Relaxed point defects in TiSn4O10 (P-1)

Each is one defect in a periodic cell, named by the atoms that it adds and removes. Nearby atoms may have rearranged, and its site needn't be the most stable one. Unless it was free, the lattice is the bulk crystal's, which may come from another functional.

One interstitial Ag atom (AgO80Sn32Ti8, charge -1), loosely relaxed in r2SCAN:
121
Lattice="9.4578 -5.6792 0.0118 9.4711 5.6783 -0.0092 0.011 2.6029 13.1172" pbc="T T T"
Sn 4.735 0.002 0.01
Sn 14.287 0.032 0.01
Sn 7.053 2.767 -0.003
O 16.919 1.014 0.68
O 13.389 -1.658 0.824
O 7.93 1.07 0.755
O 12.775 1.135 0.785
O 3.288 1.182 0.783
O 3.865 -1.667 0.869
O 8.581 -1.702 0.873
O 8.518 3.749 1.024
Ag 9.538 -4.09 1.071
O 6.079 2.695 1.816
O 10.913 2.699 1.806
O 6.109 -2.856 1.883
O 11.077 -2.787 1.919
O 5.626 -0.131 1.889
O 10.354 -0.121 1.865
O 15.004 -0.153 1.969
O 10.526 5.378 2.092
Ti 14.195 -1.757 2.622
Ti 4.751 -1.714 2.642
Sn 7.118 1.12 2.639
Sn 11.862 1.1 2.628
Ti 9.531 3.943 2.628
Ti 9.498 -1.645 2.673
Sn 2.468 1.082 2.657
Sn 16.482 1.11 2.658
O 8.563 -3.324 3.352
O 8.083 -0.552 3.405
O 12.777 -0.591 3.396
O 3.872 2.338 3.413
O 8.571 2.315 3.423
O 13.318 2.35 3.385
O 8.078 5.154 3.385
O 3.415 -0.542 3.474
O 5.663 -1.833 4.391
O 10.355 -1.82 4.406
O 5.664 3.84 4.366
O 10.396 3.821 4.428
O 6.219 1.003 4.47
O 10.962 0.998 4.461
O 15.681 1.019 4.509
O 1.53 1.05 4.485
Sn 9.46 -3.505 5.22
Sn 7.12 -0.671 5.229
Sn 11.858 -0.672 5.229
Sn 9.481 2.181 5.238
Sn 14.208 2.21 5.245
Sn 7.147 4.986 5.195
Sn 11.843 5.014 5.233
Sn 4.762 2.19 5.256
O 8.016 -2.323 6.037
O 8.577 0.514 6.034
O 13.303 0.531 6.038
O 8.599 6.177 6.01
O 12.765 -2.307 6.062
O 3.84 0.525 6.055
O 8.04 3.371 6.076
O 12.763 3.38 6.057
O 6.201 4.91 7.046
O 10.365 -3.607 7.082
O 6.197 -0.77 7.064
O 10.938 -0.766 7.062
O 5.671 2.079 7.091
O 10.394 2.076 7.087
O 15.113 2.098 7.086
O 10.925 4.907 7.081
Sn 7.124 -2.389 7.906
Sn 11.815 -2.412 7.893
Sn 4.764 0.407 7.89
Sn 9.478 0.412 7.881
Sn 14.223 0.418 7.877
Sn 7.109 3.29 7.91
Sn 11.841 3.268 7.891
Sn 9.476 6.085 7.878
O 17.419 1.546 8.594
O 3.302 1.599 8.64
O 8.574 -1.212 8.703
O 13.303 -1.243 8.736
O 8.01 1.611 8.657
O 12.76 1.603 8.664
O 13.29 4.449 8.719
O 8.557 4.451 8.789
O 10.9 -2.542 9.701
O 5.666 0.234 9.739
O 15.144 0.199 9.72
O 10.398 0.305 9.705
O 6.124 3.137 9.716
O 15.549 3.125 9.666
O 10.893 3.183 9.728
O 10.392 5.931 9.73
Sn 16.531 1.486 10.435
Ti 9.526 -1.296 10.525
Sn 2.424 1.487 10.462
Sn 7.125 1.49 10.487
Sn 11.854 1.51 10.493
Ti 4.716 4.301 10.456
Ti 9.534 4.348 10.514
Ti 14.189 4.311 10.468
O 8.51 -2.846 10.972
O 3.861 2.757 11.247
O 8.567 2.791 11.242
O 12.831 5.496 11.24
O 8.085 -0.102 11.336
O 12.896 -0.095 11.265
O 13.337 2.737 11.255
O 8.186 5.665 11.372
O 10.525 -1.235 12.052
O 5.629 4.261 12.232
O 15.02 4.348 12.21
O 15.734 1.439 12.34
O 6.215 1.477 12.333
O 10.387 4.256 12.264
O 11.09 7.044 12.294
O 11.005 1.481 12.358
Sn 9.248 7.78 12.784
Sn 7.022 -0.205 13.12
Sn 11.957 -0.196 13.093
Sn 9.471 2.58 13.108
Sn 11.919 5.397 13.111

One interstitial Ag atom (AgO80Sn32Ti8, atomic moments summing to 0.9 μB), loosely relaxed in r2SCAN:
121
Lattice="9.4578 -5.6792 0.0118 9.4711 5.6783 -0.0092 0.011 2.6029 13.1172" pbc="T T T"
O 13.478 -1.815 0.693
O 7.956 1.15 0.745
O 8.001 -4.523 0.798
O 3.288 1.107 0.777
O 12.712 1.136 0.824
O 3.863 -1.689 0.873
O 8.546 -1.66 0.861
O 8.555 3.995 0.856
O 10.689 -3.184 1.701
O 6.143 -2.941 1.836
O 15.121 -0.164 1.841
O 6.196 2.734 1.837
O 10.873 2.805 1.8
O 5.661 -0.145 1.864
O 10.186 0.053 1.925
O 10.374 5.478 1.856
Ag 11.827 -1.381 2.062
Ti 9.274 -1.77 2.633
Ti 14.399 -1.762 2.641
Ti 4.775 -1.711 2.621
Sn 2.372 1.056 2.611
Sn 7.139 1.087 2.619
Sn 16.558 1.089 2.624
Ti 9.459 3.95 2.602
Sn 11.82 1.265 2.696
O 8.512 -3.328 3.435
O 8.026 -0.583 3.433
O 3.372 -0.541 3.414
O 8.58 2.336 3.378
O 3.818 2.378 3.36
O 13.302 2.432 3.406
O 8.076 5.125 3.4
O 12.992 -0.352 3.569
O 5.661 -1.838 4.397
O 10.407 -1.833 4.353
O 6.211 1.008 4.449
O 5.716 3.805 4.38
O 10.39 3.837 4.357
O 1.481 1.003 4.454
O 10.935 1.03 4.498
O 15.657 0.995 4.46
Sn 4.726 2.181 5.22
Sn 9.459 2.209 5.248
Sn 14.212 2.195 5.248
Sn 7.137 5.031 5.238
Sn 11.852 5.002 5.215
Sn 9.5 -3.46 5.26
Sn 7.09 -0.66 5.264
Sn 11.855 -0.646 5.26
O 3.829 0.523 6.05
O 8.557 0.535 6.049
O 8.584 6.228 6.036
O 8.04 -2.287 6.081
O 12.759 -2.301 6.065
O 13.277 0.564 6.103
O 8.04 3.395 6.069
O 12.766 3.379 6.063
O 10.401 -3.614 7.101
O 6.175 -0.777 7.093
O 10.908 -0.783 7.081
O 5.654 2.069 7.073
O 10.388 2.073 7.089
O 15.133 2.07 7.089
O 6.192 4.912 7.065
O 10.918 4.896 7.056
Sn 7.098 -2.412 7.918
Sn 11.841 -2.409 7.916
Sn 4.74 0.413 7.909
Sn 9.478 0.413 7.902
Sn 14.212 0.417 7.919
Sn 7.095 3.273 7.904
Sn 11.839 3.272 7.907
Sn 9.488 6.081 7.89
O 13.32 -1.263 8.738
O 3.278 1.592 8.677
O 8.002 1.588 8.657
O 12.736 1.595 8.684
O 17.481 1.59 8.666
O 8.564 4.435 8.747
O 8.557 -1.242 8.75
O 13.295 4.44 8.753
O 10.855 -2.538 9.715
O 6.14 3.125 9.721
O 10.857 3.147 9.714
O 15.596 3.139 9.72
O 10.399 5.916 9.739
O 5.664 0.237 9.753
O 10.371 0.245 9.76
O 15.136 0.226 9.752
Ti 9.456 -1.366 10.485
Sn 2.374 1.5 10.508
Sn 7.134 1.48 10.499
Sn 11.826 1.513 10.51
Sn 16.582 1.492 10.495
Ti 4.768 4.311 10.481
Ti 9.482 4.34 10.501
Ti 14.217 4.341 10.499
O 12.809 -0.163 11.211
O 8.587 2.74 11.249
O 18.035 2.742 11.249
O 8.096 -0.157 11.309
O 3.833 2.757 11.262
O 13.285 2.762 11.26
O 8.105 5.533 11.285
O 12.84 5.553 11.298
O 10.379 -1.492 12.208
O 10.4 4.251 12.25
O 6.236 1.414 12.336
O 15.721 1.443 12.333
O 5.639 4.26 12.251
O 15.104 4.254 12.265
O 10.956 7.091 12.339
O 10.972 1.384 12.384
Sn 11.876 -0.398 12.986
Sn 7.107 -0.268 13.114
Sn 4.776 2.57 13.106
Sn 9.475 2.606 13.11
Sn 14.214 2.584 13.096
Sn 7.112 5.43 13.086
Sn 11.872 5.424 13.104
Sn 9.472 8.248 13.106

One interstitial Ag atom (AgO160Sn64Ti16, charge +1), loosely relaxed in r2SCAN:
241
Lattice="9.4778 11.3571 -0.0197 14.19 -5.6795 0.0124 0.0023 8.7547 -13.1382" pbc="T T T"
O 3.28 9.87 -12.373
O 7.996 9.909 -12.373
O 12.682 9.918 -12.38
O 4.007 12.626 -12.448
O 7.987 15.59 -12.373
O 12.726 15.593 -12.375
O 17.465 15.59 -12.369
O 12.727 4.242 -12.34
O 3.839 7.077 -12.274
O 8.575 7.083 -12.272
O 13.281 7.106 -12.264
O 17.435 9.893 -12.317
O 8.565 12.762 -12.288
O 13.292 12.773 -12.279
O 18.045 12.754 -12.277
O 22.74 12.751 -12.281
O 15.409 5.564 -11.444
O 6.129 5.816 -11.316
O 10.87 5.814 -11.311
O 0.911 8.528 -11.292
O 5.647 8.592 -11.277
O 10.365 8.6 -11.266
O 6.194 11.479 -11.311
O 10.844 11.509 -11.327
O 20.31 11.481 -11.317
O 15.601 11.579 -11.339
O 5.653 14.253 -11.303
O 10.363 14.275 -11.281
O 15.089 14.301 -11.275
O 19.839 14.279 -11.297
O 10.852 17.154 -11.339
O 14.92 8.806 -11.214
Ag 16.546 7.348 -11.047
Ti 9.467 18.353 -10.554
Sn 7.092 4.179 -10.506
Sn 11.808 4.156 -10.509
Ti 4.739 7 -10.531
Ti 9.468 7.005 -10.525
Ti 13.977 7.006 -10.494
Sn 2.365 9.793 -10.541
Sn 7.135 9.812 -10.52
Sn 11.812 9.883 -10.524
Sn 21.299 9.862 -10.515
Ti 4.95 12.66 -10.517
Ti 9.463 12.694 -10.54
Ti 14.18 12.727 -10.531
Ti 18.955 12.723 -10.525
Sn 11.832 15.533 -10.533
Sn 16.543 10.033 -10.442
O 3.825 5.43 -9.769
O 8.567 5.43 -9.767
O 18.01 5.452 -9.79
O 8.567 11.102 -9.773
O 13.291 11.116 -9.776
O 22.752 11.105 -9.76
O 8.063 13.876 -9.753
O 12.807 2.531 -9.731
O 13.236 5.452 -9.717
O 3.351 8.191 -9.733
O 8.087 8.181 -9.727
O 12.736 8.192 -9.722
O 18.031 11.193 -9.729
O 12.803 13.886 -9.742
O 17.557 13.898 -9.747
O 17.713 8.407 -9.579
O 0.903 6.928 -8.778
O 5.641 6.92 -8.772
O 10.371 6.924 -8.76
O 15.115 6.944 -8.793
O 5.7 12.56 -8.78
O 10.364 12.614 -8.778
O 15.11 12.604 -8.783
O 19.868 12.608 -8.773
O 6.205 4.093 -8.671
O 10.929 4.087 -8.673
O 15.667 4.093 -8.683
O 6.203 9.759 -8.696
O 10.94 9.783 -8.68
O 20.396 9.757 -8.683
O 10.943 15.457 -8.695
O 15.656 9.795 -8.646
Sn 14.193 -0.395 -7.884
Sn 11.852 2.42 -7.9
Sn 18.899 5.245 -7.914
Sn 4.728 5.271 -7.902
Sn 9.461 5.271 -7.896
Sn 14.226 5.298 -7.876
Sn 2.365 8.08 -7.918
Sn 7.104 8.084 -7.91
Sn 11.803 8.101 -7.877
Sn 16.581 8.126 -7.875
Sn 9.462 10.956 -7.907
Sn 14.176 10.972 -7.897
Sn 18.955 10.963 -7.887
Sn 7.138 13.778 -7.91
Sn 11.829 13.778 -7.919
Sn 16.582 13.767 -7.926
O 12.754 0.784 -7.06
O 3.818 3.603 -7.093
O 8.559 3.602 -7.088
O 13.302 3.622 -7.092
O 3.277 6.446 -7.085
O 8.012 6.449 -7.078
O 12.757 6.469 -7.07
O 17.483 6.46 -7.082
O 3.815 9.271 -7.101
O 8.559 9.281 -7.1
O 13.284 9.287 -7.098
O 8.021 12.132 -7.085
O 12.73 12.137 -7.092
O 17.495 12.137 -7.086
O 8.575 14.972 -7.106
O 18.018 9.324 -7.043
O 6.176 2.306 -6.059
O 10.923 2.315 -6.053
O 15.637 2.302 -6.053
O 19.818 5.146 -6.061
O 6.176 7.983 -6.065
O 15.641 7.983 -6.053
O 20.371 7.983 -6.071
O 10.37 10.827 -6.056
O 10.913 13.666 -6.068
O 15.095 -0.525 -6.032
O 5.63 5.156 -6.044
O 10.376 5.155 -6.046
O 15.12 5.157 -6.032
O 10.903 7.984 -6.041
O 15.1 10.837 -6.048
O 19.866 10.838 -6.044
Sn 14.188 -2.188 -5.216
Sn 7.087 0.672 -5.223
Sn 11.826 0.682 -5.21
Sn 16.547 0.663 -5.22
Sn 4.726 3.485 -5.238
Sn 9.468 3.486 -5.235
Sn 14.199 3.489 -5.234
Sn 18.919 3.48 -5.235
Sn 7.087 6.348 -5.23
Sn 11.826 6.348 -5.221
Sn 21.263 6.338 -5.236
Sn 16.568 6.354 -5.218
Sn 9.454 9.167 -5.235
Sn 14.194 9.169 -5.236
Sn 18.952 9.177 -5.222
Sn 11.82 12.025 -5.239
O 3.247 4.657 -4.463
O 7.992 4.666 -4.468
O 12.728 4.666 -4.46
O 17.457 4.663 -4.458
O 7.977 10.342 -4.477
O 12.719 10.342 -4.471
O 17.471 10.352 -4.467
O 12.72 -1.01 -4.448
O 3.836 1.811 -4.39
O 8.561 1.828 -4.373
O 13.291 1.838 -4.362
O 18.012 1.825 -4.368
O 8.551 7.509 -4.372
O 13.293 7.512 -4.371
O 18.032 7.516 -4.373
O 22.737 7.505 -4.392
O 15.074 -2.364 -3.352
O 6.124 0.543 -3.399
O 10.859 0.551 -3.39
O 15.571 0.556 -3.4
O 5.646 3.312 -3.381
O 10.378 3.318 -3.376
O 15.105 3.323 -3.372
O 6.116 6.225 -3.408
O 10.855 6.232 -3.404
O 15.591 6.235 -3.403
O 20.307 6.221 -3.411
O 5.636 8.99 -3.388
O 10.366 9.003 -3.377
O 15.113 9.002 -3.381
O 19.854 8.995 -3.372
O 10.844 11.896 -3.431
Ti 9.439 13.069 -2.67
Sn 11.836 -1.099 -2.612
Sn 16.532 -1.09 -2.617
Ti 4.754 1.721 -2.643
Ti 9.47 1.737 -2.618
Ti 14.196 1.754 -2.612
Sn 7.109 4.58 -2.634
Sn 11.832 4.585 -2.627
Sn 16.56 4.583 -2.624
Ti 4.733 7.414 -2.633
Ti 9.467 7.42 -2.617
Ti 14.204 7.424 -2.616
Ti 18.935 7.413 -2.621
Sn 7.091 10.247 -2.639
Sn 16.587 10.25 -2.641
Sn 11.835 10.257 -2.634
O 3.823 0.16 -1.865
O 8.564 0.153 -1.864
O 13.3 0.156 -1.863
O 18 0.159 -1.867
O 3.329 2.921 -1.915
O 8.566 5.838 -1.879
O 13.298 5.839 -1.874
O 18.023 5.836 -1.878
O 22.73 5.824 -1.874
O 12.803 -2.744 -1.808
O 8.086 2.938 -1.844
O 12.811 2.947 -1.821
O 17.545 2.945 -1.829
O 8.068 8.614 -1.832
O 12.817 8.624 -1.83
O 17.557 8.614 -1.832
O 0.885 1.589 -0.929
O 5.632 1.661 -0.869
O 10.356 1.668 -0.866
O 15.107 1.666 -0.867
O 19.807 1.657 -0.859
O 10.363 7.343 -0.87
O 15.104 7.344 -0.87
O 19.83 7.326 -0.871
O 6.223 -1.178 -0.78
O 10.944 -1.173 -0.769
O 6.243 4.522 -0.792
O 10.935 4.515 -0.786
O 15.676 4.512 -0.779
O 20.389 4.499 -0.785
O 10.938 10.179 -0.796
O 15.68 -1.206 -0.734
Sn 2.383 2.684 -0.149
Sn 11.815 -2.862 -0.008
Sn 4.756 -0.027 -0.013
Sn 9.475 -0.005 -0.003
Sn 14.188 0.023 -0.006
Sn 7.118 2.826 -0.038
Sn 11.821 2.845 -0.009
Sn 16.582 2.832 -0.016
Sn 21.278 2.824 -0.005
Sn 4.733 5.664 -0.036
Sn 9.46 5.677 -0.012
Sn 14.201 5.678 -0.011
Sn 18.917 5.662 -0.02
Sn 11.837 8.512 -0.015
Sn 16.582 8.507 -0.015
Sn 9.451 11.326 -0.025

One interstitial Ag atom (AgO160Sn64Ti16, charge +3), relaxed in r2SCAN:
241
Lattice="9.4778 11.3571 -0.0197 14.19 -5.6795 0.0124 0.0023 8.7547 -13.1382" pbc="T T T"
O 3.296 9.877 -12.39
O 8.01 9.891 -12.378
O 7.994 15.586 -12.367
O 12.725 15.591 -12.37
O 17.47 15.573 -12.371
O 12.743 4.249 -12.337
O 3.838 7.081 -12.267
O 8.592 7.067 -12.271
O 13.258 7.116 -12.279
O 12.744 9.918 -12.335
O 17.423 9.891 -12.311
O 18.037 12.738 -12.273
O 22.733 12.746 -12.274
O 8.555 12.756 -12.295
O 13.287 12.776 -12.277
O 3.819 12.692 -12.244
O 15.515 5.655 -11.419
O 10.841 11.523 -11.351
O 15.553 11.541 -11.36
O 6.149 5.801 -11.323
O 10.906 5.826 -11.301
O 0.893 8.554 -11.315
O 5.651 8.589 -11.28
O 10.369 8.607 -11.265
O 6.223 11.455 -11.348
O 20.311 11.469 -11.319
O 5.668 14.25 -11.319
O 10.348 14.28 -11.271
O 15.091 14.288 -11.271
O 19.834 14.265 -11.302
O 10.855 17.168 -11.336
O 15.096 8.59 -11.205
Sn 2.416 9.654 -10.579
Ti 5.116 12.649 -10.554
Ti 9.457 18.342 -10.555
Sn 11.801 4.139 -10.521
Sn 7.106 4.161 -10.507
Ti 4.781 6.952 -10.541
Ti 9.475 6.997 -10.522
Ti 13.823 7.046 -10.517
Ag 16.563 7.009 -10.538
Sn 7.164 9.769 -10.526
Sn 11.771 9.925 -10.516
Sn 21.323 9.878 -10.508
Sn 16.52 10.042 -10.466
Ti 9.46 12.696 -10.546
Ti 14.157 12.741 -10.526
Ti 18.952 12.712 -10.532
Sn 11.827 15.535 -10.532
O 3.845 5.41 -9.777
O 8.587 5.418 -9.776
O 3.836 11.11 -9.844
O 8.564 11.092 -9.783
O 13.284 11.11 -9.767
O 22.765 11.113 -9.751
O 8.029 13.857 -9.764
O 12.814 2.536 -9.733
O 13.267 5.45 -9.732
O 3.383 8.14 -9.708
O 8.096 8.16 -9.714
O 12.716 8.233 -9.717
O 18.039 11.146 -9.733
O 12.788 13.881 -9.741
O 17.558 13.873 -9.747
O 17.616 8.35 -9.643
O 15.095 1.268 -8.768
O 5.659 6.91 -8.777
O 10.388 6.93 -8.76
O 15.132 6.988 -8.811
O 5.682 12.574 -8.779
O 10.353 12.619 -8.783
O 15.109 12.602 -8.788
O 19.878 12.617 -8.787
O 6.214 4.092 -8.675
O 10.946 4.099 -8.677
O 15.706 4.114 -8.725
O 6.194 9.768 -8.711
O 10.93 9.794 -8.667
O 15.647 9.805 -8.657
O 20.384 9.754 -8.696
O 10.945 15.468 -8.693
Sn 14.21 -0.376 -7.871
Sn 11.856 2.43 -7.897
Sn 4.734 5.268 -7.901
Sn 9.465 5.275 -7.895
Sn 14.239 5.282 -7.888
Sn 18.895 5.256 -7.899
Sn 2.368 8.084 -7.905
Sn 7.098 8.087 -7.9
Sn 9.448 10.966 -7.901
Sn 14.161 10.99 -7.887
Sn 18.978 10.997 -7.885
Sn 7.149 13.804 -7.9
Sn 11.82 13.785 -7.914
Sn 16.582 13.771 -7.923
Sn 11.781 8.123 -7.845
Sn 16.543 8.212 -7.767
O 12.756 0.791 -7.064
O 3.82 3.601 -7.094
O 8.566 3.603 -7.09
O 13.322 3.622 -7.1
O 3.284 6.449 -7.084
O 8.018 6.454 -7.076
O 12.781 6.484 -7.086
O 17.456 6.49 -7.112
O 3.81 9.289 -7.098
O 8.554 9.286 -7.097
O 13.293 9.285 -7.098
O 18.052 9.333 -7.069
O 8.004 12.14 -7.089
O 12.717 12.144 -7.082
O 17.494 12.136 -7.091
O 8.585 14.988 -7.106
O 6.172 2.298 -6.061
O 10.926 2.32 -6.056
O 15.642 2.305 -6.052
O 10.389 5.156 -6.052
O 15.138 5.154 -6.054
O 19.807 5.159 -6.058
O 6.172 7.982 -6.063
O 20.372 7.989 -6.075
O 15.112 10.824 -6.055
O 10.905 13.671 -6.065
O 15.103 -0.519 -6.024
O 5.634 5.151 -6.046
O 10.902 7.984 -6.022
O 15.62 7.983 -6.004
O 10.359 10.833 -6.05
O 19.877 10.843 -6.048
Sn 14.19 -2.179 -5.21
Sn 7.095 0.673 -5.226
Sn 11.834 0.691 -5.21
Sn 16.558 0.666 -5.218
Sn 4.729 3.483 -5.238
Sn 9.47 3.494 -5.233
Sn 14.207 3.493 -5.231
Sn 7.089 6.343 -5.228
Sn 11.836 6.343 -5.221
Sn 16.577 6.344 -5.21
Sn 21.262 6.343 -5.231
Sn 4.732 9.158 -5.243
Sn 9.445 9.171 -5.226
Sn 14.174 9.186 -5.211
Sn 18.972 9.191 -5.214
Sn 11.804 12.035 -5.229
O 3.253 4.657 -4.462
O 7.992 4.667 -4.46
O 12.741 4.669 -4.46
O 17.459 4.659 -4.459
O 7.967 10.344 -4.479
O 17.474 10.346 -4.479
O 12.705 10.355 -4.467
O 12.724 -1.004 -4.447
O 3.831 1.812 -4.379
O 8.574 1.822 -4.378
O 13.298 1.84 -4.363
O 18.012 1.827 -4.363
O 8.545 7.511 -4.367
O 13.287 7.518 -4.365
O 18.041 7.52 -4.391
O 22.737 7.511 -4.386
O 6.133 0.537 -3.403
O 10.868 0.548 -3.392
O 15.575 0.552 -3.4
O 5.655 3.303 -3.386
O 10.393 3.312 -3.381
O 15.111 3.318 -3.372
O 6.105 6.226 -3.406
O 10.852 6.227 -3.406
O 15.59 6.233 -3.408
O 20.304 6.217 -3.412
O 5.634 8.988 -3.384
O 10.36 9.005 -3.37
O 15.11 9.009 -3.371
O 19.866 8.992 -3.369
O 10.843 11.906 -3.412
O 15.082 -2.365 -3.345
Ti 4.774 1.708 -2.658
Ti 9.44 13.075 -2.67
Sn 11.848 -1.098 -2.61
Sn 16.537 -1.089 -2.622
Ti 9.49 1.732 -2.633
Ti 14.198 1.748 -2.622
Sn 7.09 4.59 -2.628
Sn 11.837 4.586 -2.625
Sn 16.556 4.582 -2.624
Ti 4.734 7.42 -2.63
Ti 9.468 7.415 -2.619
Ti 14.206 7.423 -2.612
Ti 18.933 7.404 -2.633
Sn 7.089 10.241 -2.641
Sn 16.599 10.243 -2.645
Sn 11.83 10.255 -2.63
O 3.824 0.163 -1.865
O 8.57 0.156 -1.87
O 17.987 0.158 -1.854
O 3.378 2.952 -1.89
O 8.098 2.952 -1.868
O 8.547 5.839 -1.866
O 13.3 5.842 -1.873
O 18.02 5.832 -1.884
O 22.724 5.83 -1.882
O 12.809 -2.746 -1.803
O 13.309 0.152 -1.849
O 12.825 2.944 -1.827
O 17.546 2.947 -1.825
O 8.07 8.614 -1.829
O 12.821 8.628 -1.827
O 17.568 8.608 -1.842
O 0.876 1.602 -0.889
O 5.641 1.648 -0.865
O 10.373 1.654 -0.866
O 15.117 1.652 -0.864
O 10.363 7.338 -0.871
O 15.108 7.341 -0.868
O 19.819 7.307 -0.874
O 6.245 -1.189 -0.779
O 10.95 -1.186 -0.772
O 19.798 1.636 -0.85
O 6.175 4.47 -0.778
O 10.941 4.504 -0.786
O 15.674 4.51 -0.778
O 20.39 4.488 -0.784
O 10.94 10.177 -0.791
O 15.69 -1.216 -0.734
Sn 2.4 2.695 -0.172
Sn 7.162 2.793 -0.083
Sn 11.791 -2.89 -0.028
Sn 4.773 -0.049 -0.027
Sn 9.486 -0.021 -0.012
Sn 14.227 0.013 -0.006
Sn 18.881 -0.02 -0.017
Sn 11.844 2.83 -0.023
Sn 16.574 2.832 -0.021
Sn 18.91 5.64 -0.029
Sn 9.468 5.669 -0.016
Sn 14.2 5.677 -0.011
Sn 7.085 8.486 -0.026
Sn 11.839 8.505 -0.018
Sn 16.602 8.489 -0.027
Sn 9.431 11.303 -0.05
